Relaxed structures from a DFT study of WHCp adsorbed on W(110)

They can include metastable forms and reference structures, such as a clean host or a free molecule. Learned potentials proposed many of the starting structures, and made any amorphous part.

A slab (C5H6W65), relaxed in rev-vdW-DF2 with the first 32 atoms held:
76
Lattice="10.9878 0 0 -3.6626 10.3594 0 0 0 25" pbc="T T F"
W 0 0 6
W 2.747 0 6
W 5.494 0 6
W 8.241 0 6
W -0.916 2.59 6
W 1.831 2.59 6
W 4.578 2.59 6
W 7.325 2.59 6
W -1.831 5.18 6
W 0.916 5.18 6
W 3.663 5.18 6
W 6.41 5.18 6
W -2.747 7.769 6
W 0 7.769 6
W 2.747 7.769 6
W 5.494 7.769 6
W 0.916 1.295 8.243
W 3.663 1.295 8.243
W 6.41 1.295 8.243
W 9.156 1.295 8.243
W 0 3.885 8.243
W 2.747 3.885 8.243
W 5.494 3.885 8.243
W 8.241 3.885 8.243
W -0.916 6.475 8.243
W 1.831 6.475 8.243
W 4.578 6.475 8.243
W 7.325 6.475 8.243
W -1.831 9.064 8.243
W 0.916 9.064 8.243
W 3.663 9.064 8.243
W 6.41 9.064 8.243
W 0.002 0.012 10.487
W 2.749 0 10.488
W -0.902 2.611 10.462
W 1.839 2.587 10.493
W 4.59 2.581 10.492
W 7.33 2.585 10.495
W 0.916 5.18 10.495
W 3.668 5.173 10.493
W 6.41 5.177 10.488
W 9.151 5.186 10.489
W 2.732 7.749 10.463
W -0.008 7.772 10.489
W 5.483 7.764 10.487
W 8.225 7.78 10.496
W 1.837 10.356 10.495
W 4.585 10.354 10.49
W 3.685 1.285 12.649
W 0.004 3.89 12.641
W 5.51 3.865 12.649
W 1.828 6.47 12.642
W 0.94 1.298 12.655
W 6.455 1.26 12.74
W 9.194 1.359 12.671
W 2.758 3.877 12.662
W 8.242 3.918 12.655
W -0.918 6.476 12.666
W 4.583 6.451 12.655
W 7.322 6.478 12.657
W 3.617 9.01 12.675
W -1.836 9.066 12.656
W 0.885 9.052 12.656
W 6.396 9.073 12.779
W 4.733 10.258 14.642
H 6.223 9.195 14.675
H 5.837 1.619 15.211
C 6.659 1.085 15.707
H 8.216 2.688 15.948
H 2.13 9.397 16.037
C 7.891 1.671 16.145
C 2.945 10.098 16.193
C 8.604 0.681 16.877
C 4.149 9.85 16.908
H 9.593 0.799 17.311
H 4.433 8.909 17.372

A slab (C5H6W65), relaxed in rev-vdW-DF2 with the first 32 atoms held:
76
Lattice="10.9878 0 0 -3.6626 10.3594 0 0 0 25" pbc="T T F"
W 0 0 6
W 2.747 0 6
W 5.494 0 6
W 8.241 0 6
W -0.916 2.59 6
W 1.831 2.59 6
W 4.578 2.59 6
W 7.325 2.59 6
W -1.831 5.18 6
W 0.916 5.18 6
W 3.663 5.18 6
W 6.41 5.18 6
W -2.747 7.769 6
W 0 7.769 6
W 2.747 7.769 6
W 5.494 7.769 6
W 0.916 1.295 8.243
W 3.663 1.295 8.243
W 6.41 1.295 8.243
W 9.156 1.295 8.243
W 0 3.885 8.243
W 2.747 3.885 8.243
W 5.494 3.885 8.243
W 8.241 3.885 8.243
W -0.916 6.475 8.243
W 1.831 6.475 8.243
W 4.578 6.475 8.243
W 7.325 6.475 8.243
W -1.831 9.064 8.243
W 0.916 9.064 8.243
W 3.663 9.064 8.243
W 6.41 9.064 8.243
W 0.015 0.021 10.462
W 8.252 0.006 10.486
W 1.831 2.59 10.495
W 4.584 2.584 10.489
W 7.324 2.592 10.488
W 10.067 2.596 10.493
W 0.908 5.183 10.493
W 3.649 5.158 10.462
W 6.405 5.184 10.495
W 9.144 5.189 10.492
W -0.002 7.77 10.488
W 2.745 7.758 10.486
W 5.487 7.775 10.489
W 8.235 7.773 10.495
W 1.847 10.349 10.496
W -0.908 10.357 10.489
W 0.918 1.3 12.641
W 2.744 3.88 12.641
W 8.224 3.905 12.65
W -0.939 6.484 12.649
W 3.664 1.294 12.666
W 6.412 1.291 12.656
W 9.151 1.319 12.654
W -0.011 3.893 12.662
W 5.493 3.852 12.656
W 4.541 6.412 12.673
W 1.807 6.472 12.655
W 7.279 6.509 12.738
W -1.801 9.077 12.656
W 0.92 9.063 12.656
W 6.455 9.12 12.675
W 3.676 9.056 12.777
W 5.339 7.874 14.642
H 3.849 8.935 14.673
H 7.882 6.137 15.227
C 7.067 6.683 15.72
H 5.496 5.097 15.974
H -3.036 8.726 16.027
C 5.83 6.113 16.162
C 7.131 8.034 16.191
C 5.126 7.117 16.884
C 5.928 8.3 16.903
H 4.135 7.011 17.32
H 5.652 9.25 17.355

A slab (C5H6W65), relaxed in rev-vdW-DF2 with the first 32 atoms held:
76
Lattice="10.9878 0 0 -3.6626 10.3594 0 0 0 25" pbc="T T F"
W 0 0 6
W 2.747 0 6
W 5.494 0 6
W 8.241 0 6
W -0.916 2.59 6
W 1.831 2.59 6
W 4.578 2.59 6
W 7.325 2.59 6
W -1.831 5.18 6
W 0.916 5.18 6
W 3.663 5.18 6
W 6.41 5.18 6
W -2.747 7.769 6
W 0 7.769 6
W 2.747 7.769 6
W 5.494 7.769 6
W 0.916 1.295 8.243
W 3.663 1.295 8.243
W 6.41 1.295 8.243
W 9.156 1.295 8.243
W 0 3.885 8.243
W 2.747 3.885 8.243
W 5.494 3.885 8.243
W 8.241 3.885 8.243
W -0.916 6.475 8.243
W 1.831 6.475 8.243
W 4.578 6.475 8.243
W 7.325 6.475 8.243
W -1.831 9.064 8.243
W 0.916 9.064 8.243
W 3.663 9.064 8.243
W 6.41 9.064 8.243
W 5.504 0.005 10.487
W 8.257 0.021 10.461
W -0.916 2.59 10.495
W 1.837 2.584 10.489
W 4.578 2.592 10.488
W 7.32 2.596 10.492
W 0.901 5.158 10.462
W 3.658 5.185 10.495
W 6.397 5.189 10.492
W 9.149 5.182 10.492
W -0.001 7.758 10.487
W 2.741 7.774 10.49
W 5.488 7.772 10.495
W 8.239 7.77 10.488
W -0.9 10.348 10.496
W -3.655 10.356 10.489
W 9.16 1.3 12.641
W -0.004 3.88 12.641
W 5.477 3.902 12.647
W 7.303 6.485 12.647
W 0.917 1.294 12.667
W 3.666 1.29 12.657
W 6.405 1.319 12.655
W 2.745 3.851 12.655
W 8.23 3.893 12.662
W 1.793 6.411 12.672
W -0.939 6.471 12.655
W 4.531 6.508 12.745
W -1.826 9.063 12.657
W 3.71 9.122 12.671
W 6.441 9.078 12.655
W 0.93 9.055 12.781
W 2.603 7.873 14.639
H 1.105 8.93 14.678
H 5.135 6.086 15.139
C 4.338 6.651 15.647
H 5.277 8.673 15.941
H 2.747 5.093 15.956
C 3.107 6.102 16.135
C 4.447 7.998 16.127
C 2.452 7.114 16.888
C 3.277 8.282 16.883
H 1.476 7.026 17.361
H 3.036 9.234 17.351

A slab (C5H6W65), relaxed in rev-vdW-DF2 with the first 32 atoms held:
76
Lattice="10.9878 0 0 -3.6626 10.3594 0 0 0 25" pbc="T T F"
W 0 0 6
W 2.747 0 6
W 5.494 0 6
W 8.241 0 6
W -0.916 2.59 6
W 1.831 2.59 6
W 4.578 2.59 6
W 7.325 2.59 6
W -1.831 5.18 6
W 0.916 5.18 6
W 3.663 5.18 6
W 6.41 5.18 6
W -2.747 7.769 6
W 0 7.769 6
W 2.747 7.769 6
W 5.494 7.769 6
W 0.916 1.295 8.243
W 3.663 1.295 8.243
W 6.41 1.295 8.243
W 9.156 1.295 8.243
W 0 3.885 8.243
W 2.747 3.885 8.243
W 5.494 3.885 8.243
W 8.241 3.885 8.243
W -0.916 6.475 8.243
W 1.831 6.475 8.243
W 4.578 6.475 8.243
W 7.325 6.475 8.243
W -1.831 9.064 8.243
W 0.916 9.064 8.243
W 3.663 9.064 8.243
W 6.41 9.064 8.243
W 2.742 0.01 10.499
W 5.493 0 10.486
W -0.906 2.586 10.497
W 1.846 2.611 10.458
W 4.591 2.587 10.492
W 7.34 2.579 10.494
W -1.83 5.177 10.485
W 0.91 5.191 10.491
W 3.662 5.178 10.494
W 6.415 5.169 10.492
W 5.478 7.748 10.457
W -0.015 7.781 10.495
W 2.736 7.771 10.491
W 8.235 7.763 10.488
W -3.661 10.355 10.493
W 4.576 10.352 10.49
W 2.76 3.903 12.633
W 7.333 6.449 12.644
W 4.579 6.473 12.64
W 3.635 9.062 12.648
W 3.706 1.295 12.653
W 6.432 1.29 12.663
W 9.191 1.261 12.749
W 0.963 1.367 12.685
W -0.012 3.928 12.652
W 5.504 3.882 12.661
W 8.253 3.86 12.66
W -0.926 6.49 12.662
W 1.828 6.482 12.662
W 6.373 9.017 12.66
W 0.897 9.066 12.662
W -1.865 9.081 12.768
H 0.997 1.521 14.557
W -3.59 10.311 14.644
H 7.245 7.403 15.813
H 4.923 8.778 15.796
C 7.111 8.432 16.135
C 5.886 9.161 16.119
C 9.804 0.11 16.631
C -2.858 9.282 16.651
H 9.071 0.902 16.751
H -1.812 9.018 16.779
C 0.205 0.182 16.965
H 0.72 1.046 17.38

A slab (C5H6W65), relaxed in rev-vdW-DF2 with the first 32 atoms held:
76
Lattice="10.9878 0 0 -3.6626 10.3594 0 0 0 25" pbc="T T F"
W 0 0 6
W 2.747 0 6
W 5.494 0 6
W 8.241 0 6
W -0.916 2.59 6
W 1.831 2.59 6
W 4.578 2.59 6
W 7.325 2.59 6
W -1.831 5.18 6
W 0.916 5.18 6
W 3.663 5.18 6
W 6.41 5.18 6
W -2.747 7.769 6
W 0 7.769 6
W 2.747 7.769 6
W 5.494 7.769 6
W 0.916 1.295 8.243
W 3.663 1.295 8.243
W 6.41 1.295 8.243
W 9.156 1.295 8.243
W 0 3.885 8.243
W 2.747 3.885 8.243
W 5.494 3.885 8.243
W 8.241 3.885 8.243
W -0.916 6.475 8.243
W 1.831 6.475 8.243
W 4.578 6.475 8.243
W 7.325 6.475 8.243
W -1.831 9.064 8.243
W 0.916 9.064 8.243
W 3.663 9.064 8.243
W 6.41 9.064 8.243
W 2.744 0.003 10.496
W 8.238 0 10.489
W 10.982 0.007 10.487
W 1.822 2.595 10.488
W 4.561 2.568 10.463
W 7.311 2.589 10.486
W 10.052 2.602 10.496
W 0.899 5.189 10.5
W 3.661 5.169 10.483
W 6.411 5.172 10.483
W 9.153 5.184 10.508
W -2.713 7.79 10.457
W 0.009 7.776 10.479
W 2.761 7.759 10.494
W 5.502 7.771 10.488
W 1.837 10.353 10.495
W 3.657 1.297 12.639
W 9.138 1.297 12.646
W 1.853 6.483 12.64
W 7.322 6.532 12.648
W -1.831 9.072 12.634
W 0.914 9.059 12.647
W 0.903 1.298 12.662
W 6.416 1.277 12.659
W 0.004 3.844 12.668
W 5.475 3.838 12.66
W 2.72 3.89 12.654
W 3.662 9.057 12.666
W 6.404 9.097 12.653
W 8.208 3.893 12.82
W -0.922 6.501 12.779
W 4.561 6.47 12.786
C -1.145 4.626 14.525
W 6.429 5.257 14.553
H 4.844 6.236 14.631
H -0.277 3.929 14.776
C -0.956 6.023 15.024
C 8.513 4.147 15.121
H 0.045 6.426 15.213
H 8.465 3.118 15.49
C -2.012 6.321 15.922
C 8.091 5.237 16.044
H -2.086 7.247 16.493
H 7.465 5.07 16.932
